Relaxed crystal structures

Ba4SnS5 (Cm), relaxed in r2SCAN+rVV10:
{"group": "Cm", "cell": {"a": 7.785, "b": 4.453, "c": 18.172, "beta": 97.86}, "sites": [["Sn", "2a", 0.045, 0, 0], ["Ba", "2a", 0.1951, 0, 0.603], ["Ba", "2a", 0.7941, 0, 0.3961], ["Ba", "2a", 0.3943, 0, 0.1892], ["Ba", "2a", 0.5973, 0, 0.8099], ["S", "2a", 0.4946, 0, 0.4994], ["S", "2a", 0.0936, 0, 0.2925], ["S", "2a", 0.8956, 0, 0.7064], ["S", "2a", 0.2978, 0, 0.9104], ["S", "2a", 0.6931, 0, 0.0883]]}
